Relaxed point defects in GaIn4Na5Mg10Te20 (P21)

Each is one defect in a periodic cell, named by the atoms that it adds and removes. Nearby atoms may have rearranged, and its site needn't be the most stable one. Unless it was free, the lattice is the bulk crystal's, which may come from another functional.

Te in place of one Na atom (Ga4In16Mg40Na19Te81, charge +2, atomic moments summing to 0.6 μB), relaxed in r2SCAN+rVV10:
160
Lattice="0 15.0461 0 -2.6814 0 18.208 20.5352 0 -0.0066" pbc="T T T"
Na 2.636 3.676 0.127
Na 2.647 11.254 0.106
Te 2.685 6.719 0.206
Te 2.677 14.276 0.233
Te 5.459 2.778 0.649
Mg 5.323 7.553 0.667
Te 5.456 10.33 0.665
Mg 5.342 15.034 0.686
Te 10.889 6.54 1.136
Te 13.369 2.792 1.191
Mg 10.755 3.761 1.2
Te 13.372 10.309 1.188
Mg 10.746 11.26 1.217
Te 10.868 14.046 1.161
In 13.453 0.002 1.396
In 13.472 7.523 1.374
In 18.907 3.743 2.223
In 18.898 11.357 2.194
Mg 1.106 7.556 2.336
Mg 1.131 0.005 2.427
Te 0.955 10.322 2.44
Te 19.025 14.13 2.443
Te 0.981 2.805 2.494
Te 19.068 6.531 2.552
Mg 6.406 3.709 3.086
Mg 6.474 11.285 3.073
Te 6.102 6.524 3.162
Te 6.216 14.081 3.172
Na 9.074 0.03 3.348
Na 9.024 7.396 3.338
Te 9.111 3.059 3.374
Te 9.13 10.457 3.375
Na 14.394 11.294 3.831
Na 14.415 3.696 3.857
Te 14.472 6.738 3.886
Te 14.485 14.315 3.905
Mg 17.098 7.556 4.225
Te 17.249 10.324 4.204
Mg 17.145 0.015 4.295
Te 17.273 2.813 4.271
Te 2.396 6.609 4.734
Mg 2.175 11.278 4.708
Te 2.262 14.055 4.801
Te 4.619 2.609 4.933
Mg 2.08 3.722 4.851
Te 4.721 10.215 5.016
Ga 4.696 15.014 5.08
Ga 4.858 7.615 5.166
In 10.181 11.292 5.839
In 10.173 3.794 5.865
Mg 12.822 0.018 6.048
Te 10.236 6.588 5.981
Mg 12.845 7.573 6.02
Te 10.211 14.086 5.961
Te 12.75 2.805 6.19
Te 12.782 10.347 6.19
Te 0.172 7.715 6.473
Mg 18.033 11.301 6.646
Mg 18.209 3.756 6.685
Te 18.109 14.064 6.719
Te 17.917 6.615 6.801
Na 0.365 0.112 6.859
Te 0.361 10.591 6.937
Te 0.366 3.127 6.953
Te 5.673 14.355 7.434
Na 5.76 3.694 7.501
Te 5.728 6.751 7.462
Na 5.839 11.355 7.597
Mg 8.389 0.007 7.834
Te 8.582 2.787 7.91
Mg 8.435 7.526 7.876
Te 8.616 10.298 7.915
Te 13.913 6.547 8.39
Te 13.885 14.11 8.441
Te 16.424 2.831 8.582
Mg 13.784 3.749 8.594
Mg 13.756 11.331 8.608
In 16.47 0.029 8.749
Te 16.421 10.418 8.716
In 16.37 7.658 8.986
In 1.414 3.774 9.457
Te 1.405 6.626 9.519
Te 1.394 14.064 9.491
Mg 4.102 7.54 9.614
In 1.452 11.283 9.575
Mg 4.034 15.037 9.622
Te 3.98 2.797 9.763
Te 4.016 10.314 9.757
Te 9.295 6.519 10.309
Te 9.283 14.065 10.279
Mg 9.505 3.736 10.359
Mg 9.51 11.287 10.36
Na 12.119 7.489 10.654
Na 12.109 15.017 10.709
Te 12.192 3.007 10.791
Te 12.184 10.525 10.797
Te 17.508 14.387 11.249
Na 17.454 3.654 11.283
Te 17.483 6.717 11.334
Na 17.45 11.385 11.393
Te -0.199 2.8 11.474
Mg -0.388 7.534 11.543
Te -0.271 10.308 11.481
Mg -0.315 15.043 11.503
Te 5.079 6.535 12.003
Te 5.085 14.068 12.01
Te 7.633 2.785 12.196
Mg 5.025 3.749 12.17
Te 7.622 10.312 12.175
Mg 5.016 11.287 12.195
In 7.682 7.522 12.34
In 7.684 15.04 12.34
Ga 13.137 3.736 13.148
Ga 13.14 11.252 13.151
Te 13.191 6.369 13.251
Te 13.218 13.883 13.282
Te 15.554 2.782 13.432
Mg 15.739 7.479 13.43
Te 15.552 10.27 13.423
Mg 15.76 15.037 13.358
Mg 0.726 3.747 13.923
Te 0.615 6.536 13.921
Mg 0.728 11.269 13.919
Te 0.621 14.056 13.924
Te 3.386 3.003 14.322
Te 3.375 10.463 14.315
Na 3.464 7.418 14.388
Na 3.446 15.018 14.354
Na 8.76 3.706 14.835
Te 8.725 6.747 14.823
Na 8.749 11.231 14.817
Te 8.733 14.266 14.821
Te 11.623 2.771 15.046
Te 11.615 10.295 15.042
Mg 11.428 7.492 15.113
Mg 11.429 15.013 15.118
Te -1.179 2.774 15.707
Te -1.185 10.299 15.702
Te 16.91 14.045 15.686
Mg 16.737 3.739 15.763
Te 16.891 6.524 15.764
Mg 16.723 11.264 15.75
In -1.057 7.519 15.932
In -1.04 15.036 15.939
In 4.411 3.753 16.827
In 4.391 11.283 16.807
Mg 7.12 7.518 16.99
Te 4.479 14.069 17.014
Mg 7.115 15.008 16.994
Te 6.985 2.748 17.069
Te 4.502 6.542 17.07
Te 6.973 10.298 17.061
Mg 12.502 3.754 17.51
Te 12.414 6.547 17.546
Mg 12.499 11.277 17.504
Te 12.379 14.063 17.558
Te 15.173 2.98 17.961
Te 15.17 10.498 17.955
Na 15.207 14.986 17.983
Na 15.235 7.457 18.107

Te in place of one Na atom (Ga4In16Mg40Na19Te81, charge -2, atomic moments summing to 0.6 μB), relaxed in r2SCAN+rVV10:
160
Lattice="0 15.0461 0 -2.6814 0 18.208 20.5352 0 -0.0066" pbc="T T T"
Na 2.764 3.821 0.139
Te 7.685 5.588 0.142
Na 2.628 11.014 0.078
Te 2.767 6.847 0.18
Te 2.596 14.076 0.217
Mg 5.534 7.585 0.329
Te 5.37 2.383 0.618
Te 5.479 10.374 0.742
Mg 5.333 14.658 0.668
Te 11.009 6.664 0.947
Mg 10.551 3.909 1.025
Te 13.25 2.893 1.14
Te 10.869 14.013 1.244
Te 13.482 10.386 1.322
Mg 10.808 11.232 1.339
In 13.396 0.113 1.387
In 13.552 7.581 1.411
In 18.944 3.807 2.164
In 18.936 11.317 2.234
Mg 1.141 0.029 2.385
Te 1.005 2.825 2.424
Te 19.049 6.598 2.382
Mg 1.182 7.503 2.416
Te 0.978 10.305 2.501
Te 19.037 14.109 2.47
Mg 6.412 3.9 2.743
Te 5.996 6.659 3.112
Na 9.013 7.136 3.207
Mg 6.471 11.195 3.184
Te 6.289 13.997 3.219
Na 9.035 0.195 3.292
Te 9.097 3.201 3.344
Te 9.139 10.316 3.408
Na 14.389 3.682 3.818
Te 14.514 6.742 3.922
Te 14.468 14.436 3.896
Na 14.489 11.407 3.968
Te 17.291 2.871 4.209
Te 17.285 10.308 4.24
Mg 17.154 0.09 4.264
Mg 17.184 7.507 4.272
Te 2.311 14.15 4.746
Te 4.704 2.7 4.767
Mg 2.105 3.75 4.832
Te 2.192 6.561 4.841
Mg 2.119 11.351 4.815
Ga 4.736 0.078 5.003
Te 4.625 10.175 5.031
Ga 4.63 7.525 5.122
In 10.146 11.275 5.83
In 10.137 3.852 5.862
Te 10.171 14.091 5.892
Te 10.206 6.647 5.978
Mg 12.848 7.564 6.035
Mg 12.777 0.044 6.058
Te 12.714 2.837 6.195
Te 12.755 10.355 6.206
Mg 18.259 3.789 6.654
Te 18.105 6.578 6.728
Mg 18.186 11.337 6.659
Te 18.027 14.124 6.698
Te 0.393 2.958 6.943
Na 0.366 7.673 6.94
Te 0.364 10.692 6.915
Na 0.394 14.94 6.943
Na 5.701 3.716 7.429
Te 5.652 14.427 7.399
Te 5.643 6.763 7.451
Na 5.75 11.4 7.546
Mg 8.373 0.015 7.805
Mg 8.313 7.551 7.834
Te 8.548 2.806 7.899
Te 8.557 10.344 7.918
Te 13.837 14.106 8.446
Te 16.403 2.862 8.548
Te 13.871 6.615 8.453
Mg 13.776 3.828 8.575
Te 16.419 10.371 8.597
Mg 13.782 11.309 8.611
In 16.421 0.069 8.742
In 16.475 7.569 8.763
In 1.394 3.815 9.424
In 1.411 11.328 9.439
Te 1.407 6.602 9.545
Mg 4.069 0.095 9.629
Te 1.461 14.127 9.635
Mg 4.068 7.478 9.689
Te 3.968 10.294 9.687
Te 3.991 2.875 9.782
Te 9.202 6.547 10.28
Te 9.295 14.102 10.26
Mg 9.45 3.774 10.352
Mg 9.486 11.315 10.357
Na 12.111 0.027 10.726
Na 12.032 7.496 10.693
Te 12.162 3.067 10.775
Te 12.17 10.546 10.806
Na 17.458 3.737 11.24
Te 17.499 6.787 11.248
Te 17.487 14.345 11.216
Na 17.452 11.302 11.284
Te -0.257 10.302 11.404
Mg -0.344 0.06 11.528
Te -0.209 2.841 11.49
Mg -0.308 7.496 11.564
Te 5.119 14.085 11.98
Te 7.6 10.308 12.13
Mg 4.991 11.289 12.072
Te 7.626 2.826 12.236
Mg 5.019 3.901 12.178
Te 4.931 6.671 12.185
In 7.69 0.022 12.343
In 7.562 7.496 12.346
Ga 13.115 3.777 13.141
Ga 13.133 11.26 13.165
Te 13.176 6.411 13.283
Mg 15.764 7.493 13.341
Te 13.21 13.901 13.291
Mg 15.767 15.043 13.325
Te 15.539 2.794 13.384
Te 15.554 10.3 13.411
Mg 0.692 11.27 13.832
Mg 0.722 3.864 13.923
Te 0.829 6.636 13.919
Te 0.587 14.064 13.922
Te 3.337 10.502 14.159
Te 3.372 2.971 14.274
Na 3.444 14.964 14.345
Na 8.741 11.105 14.768
Te 8.782 14.154 14.762
Na 8.699 3.788 14.898
Te 8.647 6.827 14.852
Te 11.59 2.818 15.04
Mg 11.411 0.003 15.12
Te 11.635 10.304 15.085
Mg 11.368 7.487 15.164
Te 16.965 6.498 15.638
Te -1.204 10.273 15.626
Mg 16.75 3.721 15.735
Mg 16.751 11.306 15.734
Te 16.903 14.094 15.671
Te -1.142 2.801 15.759
In -0.952 7.472 15.849
In -1.018 0.001 15.965
Te 4.078 7.71 15.953
In 4.405 10.966 16.741
In 4.397 3.333 16.836
Mg 6.744 7.579 16.883
Te 4.469 13.854 16.938
Te 7.034 2.429 17.008
Mg 7.107 14.709 16.983
Te 7.101 10.363 17.147
Mg 12.484 3.803 17.524
Mg 12.492 11.341 17.545
Te 12.494 6.6 17.556
Te 12.353 14.138 17.576
Te 15.156 2.978 17.926
Na 15.324 7.563 17.921
Te 15.182 10.595 17.946
Na 15.219 14.973 18.015

Te in place of one Mg atom (Ga4In16Mg39Na20Te81, charge +2), relaxed in r2SCAN+rVV10:
160
Lattice="0 15.0461 0 -2.6814 0 18.208 20.5352 0 -0.0066" pbc="T T T"
Na 2.632 3.719 0.171
Na 2.633 11.239 0.172
Te 2.678 6.745 0.258
Te 2.686 14.269 0.255
Te 5.464 2.784 0.621
Te 5.462 10.306 0.605
Mg 5.344 -0.001 0.658
Mg 5.338 7.513 0.672
Te 10.867 14.061 1.145
Te 13.37 2.796 1.215
Mg 10.757 3.762 1.227
Te 10.858 6.542 1.155
Te 13.371 10.315 1.217
Mg 10.761 11.278 1.225
In 13.452 0.011 1.425
In 13.448 7.526 1.425
In 18.892 3.769 2.205
In 18.894 11.287 2.21
Te 19.013 6.55 2.442
Mg 1.094 7.51 2.437
Te 19.01 14.071 2.449
Mg 1.082 15.04 2.417
Te 0.949 2.774 2.483
Te 0.949 10.295 2.477
Mg 6.421 3.749 3.043
Mg 6.416 11.239 3.04
Te 6.222 6.544 3.144
Te 6.241 14.059 3.134
Te 9.101 3.006 3.373
Na 9.078 7.507 3.365
Te 9.103 10.535 3.368
Na 9.09 15.031 3.352
Na 14.432 3.72 3.879
Te 14.466 6.752 3.919
Na 14.433 11.243 3.877
Te 14.471 14.276 3.916
Te 17.27 2.77 4.232
Te 17.268 10.292 4.234
Mg 17.139 7.508 4.276
Mg 17.14 15.035 4.282
Mg 2.051 3.776 4.812
Te 2.263 6.56 4.8
Mg 2.078 11.245 4.81
Te 2.266 14.053 4.77
Ga 4.643 0.028 4.911
Te 4.613 2.637 4.897
Te 4.625 10.124 4.875
Ga 4.69 7.494 5.031
In 10.165 3.793 5.845
In 10.161 11.287 5.852
Te 10.21 6.58 5.991
Te 10.226 14.087 5.968
Mg 12.845 0.014 6.059
Mg 12.835 7.53 6.065
Te 12.733 2.796 6.196
Te 12.737 10.318 6.192
Mg 18.158 3.781 6.648
Te 18.083 6.558 6.714
Mg 18.143 11.293 6.658
Te 18.063 14.074 6.728
Na 0.347 15.044 6.844
Te 0.346 3.014 6.926
Na 0.377 7.523 6.939
Te 0.339 10.572 6.922
Te 5.794 14.279 7.234
Na 5.8 3.773 7.408
Te 5.675 6.791 7.391
Na 5.757 11.195 7.416
Mg 8.496 0.069 7.848
Mg 8.372 7.544 7.837
Te 8.572 2.826 7.932
Te 8.559 10.33 7.924
Te 13.865 6.554 8.457
Te 13.861 14.079 8.451
Te 16.41 2.822 8.589
Mg 13.781 3.772 8.589
Te 16.396 10.328 8.585
Mg 13.777 11.292 8.585
In 16.432 0.037 8.74
In 16.448 7.535 8.741
In 1.244 3.838 9.404
In 1.368 11.143 9.425
Te 4.064 0.006 9.645
Te 1.461 6.605 9.622
Mg 4.098 7.546 9.577
Te 1.279 14.043 9.602
Te 4.003 10.355 9.707
Te 3.973 2.951 9.78
Mg 9.552 3.818 10.344
Te 9.31 6.588 10.281
Te 9.289 14.053 10.278
Mg 9.518 11.253 10.364
Na 12.149 7.511 10.732
Na 12.134 15.026 10.719
Te 12.192 3.01 10.8
Te 12.191 10.544 10.799
Te 17.488 6.771 11.231
Na 17.443 11.243 11.24
Te 17.474 14.282 11.221
Na 17.454 3.74 11.251
Te -0.203 2.829 11.521
Te -0.227 10.309 11.507
Mg -0.458 0.076 11.644
Mg -0.379 7.508 11.556
Te 5.119 6.57 11.981
Mg 5.014 11.169 12.145
Te 7.661 2.861 12.196
Te 7.641 10.338 12.221
Te 5.182 14.074 12.17
Mg 5.061 3.813 12.3
In 7.868 0.103 12.369
In 7.726 7.532 12.357
Ga 13.164 3.734 13.151
Ga 13.161 11.258 13.153
Te 13.229 6.362 13.3
Mg 15.785 7.5 13.346
Te 13.223 13.889 13.29
Mg 15.779 15.025 13.349
Te 15.583 2.771 13.397
Te 15.579 10.298 13.401
Mg 0.696 11.283 13.946
Mg 0.708 3.812 13.966
Te 0.603 6.58 13.974
Te 0.577 14.068 13.964
Te 3.372 3.003 14.329
Na 3.434 7.513 14.325
Te 3.382 10.564 14.3
Na 3.34 0.004 14.439
Te 8.748 6.772 14.838
Na 8.814 11.229 14.848
Te 8.743 14.273 14.848
Na 8.825 3.745 14.854
Te 11.651 2.768 15.054
Mg 11.461 7.499 15.142
Te 11.653 10.297 15.057
Mg 11.474 15.022 15.147
Te -1.174 2.793 15.742
Mg 16.729 3.755 15.748
Te 16.896 6.537 15.704
Mg 16.729 11.276 15.748
Te 16.895 14.062 15.703
Te -1.178 10.317 15.75
In -1.068 0.012 15.998
In -1.065 7.532 15.996
In 4.427 3.783 16.825
In 4.437 11.284 16.815
Mg 7.113 0.016 17.013
Te 4.479 6.568 16.984
Mg 7.11 7.513 17
Te 4.504 14.075 17.006
Te 7.006 2.792 17.054
Te 7.009 10.3 17.062
Mg 12.51 3.752 17.531
Mg 12.509 11.269 17.535
Te 12.368 6.537 17.583
Te 12.366 14.055 17.586
Te 15.173 2.973 17.938
Te 15.174 10.505 17.941
Na 15.2 7.469 18.015
Na 15.198 14.984 18.016

Te in place of one Mg atom (Ga4In16Mg39Na20Te81, charge +1, atomic moments summing to 0.6 μB), relaxed in r2SCAN+rVV10:
160
Lattice="0 15.0461 0 -2.6814 0 18.208 20.5352 0 -0.0066" pbc="T T T"
Na 2.636 3.719 0.173
Na 2.644 11.243 0.184
Te 2.673 6.745 0.259
Te 2.673 14.275 0.251
Mg 5.339 0 0.608
Te 5.468 2.785 0.603
Te 5.471 10.302 0.602
Mg 5.335 7.514 0.668
Te 13.366 2.793 1.214
Mg 10.747 3.757 1.225
Te 10.858 6.539 1.152
Te 13.368 10.319 1.218
Mg 10.751 11.28 1.221
Te 10.865 14.064 1.152
In 13.452 0.005 1.428
In 13.444 7.529 1.428
In 18.895 3.77 2.21
In 18.899 11.285 2.214
Te 19.016 6.552 2.447
Mg 1.101 7.513 2.448
Te 19.016 14.07 2.449
Mg 1.091 15.04 2.435
Te 0.95 2.779 2.483
Te 0.954 10.299 2.489
Mg 6.41 3.753 3.036
Mg 6.406 11.244 3.041
Te 6.212 6.55 3.143
Te 6.231 14.059 3.065
Te 9.096 3.01 3.378
Na 9.069 7.505 3.36
Te 9.1 10.534 3.369
Na 9.076 15.03 3.355
Na 14.422 3.722 3.878
Te 14.468 6.756 3.922
Na 14.433 11.24 3.885
Te 14.49 14.274 3.913
Te 17.253 2.772 4.22
Te 17.271 10.301 4.241
Mg 17.145 7.516 4.284
Mg 17.158 15.035 4.292
Mg 2.042 3.767 4.83
Te 2.264 6.558 4.811
Mg 2.06 11.257 4.841
Te 2.264 14.066 4.787
Ga 4.657 0.015 4.871
Te 4.612 2.632 4.879
Te 4.623 10.141 4.888
Ga 4.69 7.509 5.041
In 10.16 3.795 5.855
In 10.156 11.289 5.855
Te 10.259 14.086 5.948
Te 10.205 6.585 5.99
Mg 12.865 0.013 6.054
Mg 12.832 7.527 6.072
Te 12.731 2.798 6.199
Te 12.733 10.313 6.198
Mg 18.155 3.769 6.642
Te 18.081 6.55 6.716
Mg 18.181 11.304 6.662
Te 18.083 14.088 6.735
Te 0.323 2.987 6.917
Na 0.374 7.554 6.943
Te 0.354 10.59 6.965
Na 0.413 15 6.981
Te 5.876 14.248 7.118
Na 5.81 3.788 7.39
Te 5.671 6.806 7.398
Na 5.72 11.191 7.475
Mg 8.511 0.057 7.822
Te 8.576 2.819 7.938
Mg 8.367 7.541 7.851
Te 8.551 10.327 7.918
Te 13.866 6.55 8.461
Te 13.859 14.08 8.454
Te 16.4 2.814 8.583
Mg 13.777 3.766 8.597
Te 16.4 10.334 8.576
Mg 13.78 11.294 8.59
In 16.451 7.54 8.745
In 16.438 0.023 8.751
In 1.22 3.815 9.405
In 1.353 11.319 9.472
Te 4.632 0.222 9.634
Te 1.429 6.59 9.612
Mg 4.06 7.542 9.585
Te 3.95 3.061 9.713
Te 3.948 10.331 9.724
Te 1.439 14.113 9.672
Te 9.309 6.563 10.287
Te 9.252 14.056 10.285
Mg 9.526 3.788 10.373
Mg 9.503 11.265 10.357
Na 12.142 7.509 10.73
Na 12.101 15.012 10.712
Te 12.185 3.004 10.808
Te 12.182 10.543 10.799
Na 17.446 3.724 11.249
Te 17.483 6.761 11.232
Na 17.45 11.247 11.24
Te 17.456 14.284 11.238
Te -0.233 2.783 11.514
Mg -0.375 7.516 11.546
Te -0.24 10.302 11.502
Mg -0.416 15.043 11.561
Te 5.124 6.593 11.988
Mg 5.003 11.154 12.137
Te 7.625 2.792 12.182
Mg 5.054 3.829 12.22
Te 7.647 10.331 12.224
Te 5.14 14.001 12.274
In 7.762 0.01 12.405
In 7.726 7.536 12.353
Ga 13.159 3.735 13.155
Ga 13.154 11.257 13.153
Te 13.224 6.364 13.301
Mg 15.784 7.5 13.343
Te 13.209 13.891 13.286
Te 15.576 2.772 13.406
Te 15.573 10.297 13.399
Mg 15.764 15.023 13.354
Mg 0.693 3.789 13.936
Mg 0.678 11.274 13.932
Te 0.591 6.563 13.967
Te 0.537 14.055 13.967
Te 3.376 3.03 14.291
Na 3.426 7.492 14.32
Te 3.36 10.525 14.298
Na 3.287 0.03 14.428
Na 8.789 3.716 14.816
Te 8.745 6.747 14.833
Na 8.802 11.244 14.851
Te 8.784 14.282 14.873
Te 11.639 2.779 15.057
Mg 11.447 7.491 15.142
Te 11.644 10.29 15.057
Mg 11.483 15.03 15.158
Mg 16.738 3.757 15.747
Te 16.893 6.541 15.704
Mg 16.729 11.275 15.748
Te 16.867 14.064 15.716
Te -1.173 2.792 15.752
Te -1.18 10.318 15.771
In -1.087 0.005 15.991
In -1.062 7.532 15.99
In 4.418 3.783 16.794
In 4.422 11.279 16.784
Mg 7.118 0.006 17.002
Te 4.481 6.568 16.984
Mg 7.112 7.51 16.991
Te 4.506 14.071 16.97
Te 6.997 2.787 17.052
Te 7.001 10.296 17.059
Mg 12.507 3.755 17.532
Mg 12.508 11.267 17.532
Te 12.367 6.541 17.587
Te 12.377 14.055 17.596
Te 15.174 2.986 17.937
Te 15.172 10.5 17.944
Na 15.202 7.465 18.018
Na 15.198 14.998 18.032

Te in place of one Ga atom (Ga3In16Mg40Na20Te81, charge +3), relaxed in r2SCAN+rVV10:
160
Lattice="0 15.0461 0 -2.6814 0 18.208 20.5352 0 -0.0066" pbc="T T T"
Te 17.965 2.948 0.047
Na 17.993 7.585 0.076
Te 2.635 14.557 0.207
Te 2.65 6.535 0.264
Na 2.652 11.515 0.276
Te 13.275 2.621 0.42
Mg 5.381 0.064 0.643
Te 5.377 2.85 0.632
Te 5.385 10.271 0.622
Mg 5.287 7.47 0.692
Mg 10.613 3.793 1.058
Te 10.92 6.536 1.091
Te 10.835 14.054 1.108
Mg 10.709 11.25 1.211
In 13.461 14.866 1.227
Te 13.37 10.369 1.32
In 13.459 7.592 1.53
In 18.929 11.253 2.302
Mg 1.094 0.027 2.523
Te 1.065 2.814 2.532
In 19.034 3.811 2.533
Mg 1.199 7.498 2.482
Te 0.995 10.287 2.476
Te 19.043 14.054 2.501
Te 19.093 6.576 2.636
Mg 6.381 11.244 3.042
Mg 6.421 3.759 3.054
Te 6.244 6.549 3.146
Te 6.186 14.055 3.094
Te 9.153 2.998 3.316
Na 9.09 7.496 3.296
Na 9.029 15.005 3.349
Te 9.083 10.521 3.355
Na 14.383 3.424 3.512
Te 14.47 14.595 3.806
Te 14.479 6.537 3.899
Na 14.459 11.54 3.919
Mg 17.215 0.043 4.315
Te 17.195 10.299 4.259
Te 17.231 2.828 4.367
Mg 17.092 7.506 4.36
Te 2.332 6.555 4.839
Te 2.312 14.054 4.797
Mg 2.201 3.767 4.888
Te 4.662 10.125 4.934
Mg 2.1 11.243 4.858
Te 4.745 2.616 4.975
Ga 4.731 15.029 5.04
Ga 4.753 7.497 5.08
In 10.194 3.857 5.782
In 10.182 11.262 5.823
Te 10.211 14.064 5.944
Mg 12.759 0.098 6
Te 12.793 2.885 6.043
Te 10.207 6.626 5.961
Mg 12.859 7.488 6.028
Te 12.78 10.286 6.108
Mg 18.199 11.257 6.677
Te 18.085 14.056 6.726
Mg 18.215 3.805 6.778
Te 18.07 6.579 6.782
Te 0.375 3.021 6.891
Te 0.36 10.536 6.942
Na 0.414 15.024 6.947
Na 0.404 7.505 6.958
Te 5.712 6.717 7.417
Te 5.694 14.295 7.391
Na 5.75 11.26 7.498
Na 5.955 3.662 7.552
Mg 8.351 7.558 7.834
Mg 8.371 14.976 7.817
Te 8.83 2.702 7.934
Te 8.592 10.33 7.911
Te 13.863 14.09 8.319
Mg 13.832 3.829 8.426
Te 13.832 6.591 8.495
Mg 13.785 11.299 8.501
Te 16.384 2.805 8.649
Te 16.4 10.355 8.618
In 16.436 0.007 8.714
In 16.428 7.572 8.774
In 1.462 3.792 9.336
In 1.419 11.283 9.422
Mg 4.088 0.012 9.589
Te 1.465 6.566 9.626
Mg 4.095 7.511 9.592
Te 1.474 14.074 9.606
Te 4.026 2.799 9.713
Te 3.996 10.294 9.744
Te 9.317 6.628 10.301
Te 9.277 14.081 10.289
Mg 9.246 3.891 10.387
Mg 9.454 11.3 10.369
Te 12.007 2.996 10.612
Na 12.126 14.888 10.608
Na 12.101 7.658 10.696
Te 12.189 10.669 10.772
Na 17.521 3.73 11.228
Te 17.501 6.739 11.231
Te 17.475 14.316 11.216
Te -0.203 2.758 11.313
Na 17.476 11.285 11.262
Mg -0.344 7.536 11.505
Te -0.231 10.306 11.455
Mg -0.35 15.028 11.458
Te 5.113 6.549 12.007
Te 5.091 14.08 12.009
Mg 5.013 11.287 12.131
Mg 4.914 3.769 12.154
In 7.661 0.014 12.317
Te 7.554 2.815 12.262
Te 7.645 10.353 12.262
In 7.668 7.566 12.35
Te 13.183 3.605 13.096
Ga 13.158 11.342 13.122
Te 13.228 6.398 13.32
Mg 15.902 7.509 13.328
Te 13.235 14.025 13.276
Te 15.548 10.289 13.38
Mg 15.889 14.929 13.4
Mg 0.605 3.816 13.703
Te 16.239 2.766 13.843
Mg 0.712 11.244 13.883
Te 0.569 14.051 13.903
Te 0.496 6.557 13.974
Te 3.209 3.005 14.283
Na 3.367 7.46 14.281
Te 3.374 10.498 14.275
Na 3.409 15.021 14.323
Te 8.707 6.696 14.824
Te 8.745 14.359 14.824
Na 8.696 3.669 14.883
Na 8.763 11.313 14.886
Te 11.628 10.29 14.985
Te -1.644 2.601 15.229
Mg 11.317 7.503 15.2
Mg 11.427 14.965 15.207
Te 11.555 2.816 15.672
Te 16.862 6.795 15.833
Mg 16.76 11.08 15.779
Te 16.796 13.878 15.766
Te -1.081 10.375 15.861
In -1.167 14.817 15.89
In -0.984 7.603 16.083
Mg 16.727 4.128 16.278
In 4.247 3.83 16.758
In 4.339 11.236 16.797
Te 6.797 2.751 16.993
Te 4.44 6.598 16.973
Mg 7.076 7.519 16.968
Te 4.442 14.037 16.973
Mg 7.038 15.017 16.956
Te 6.954 10.292 17.054
Mg 12.497 11.089 17.533
Te 12.479 13.892 17.511
Te 12.474 6.795 17.634
Mg 12.864 4.117 17.832
Te 15.186 10.533 18.009
Na 15.237 14.936 18.096
Na -0.187 3.439 18.155
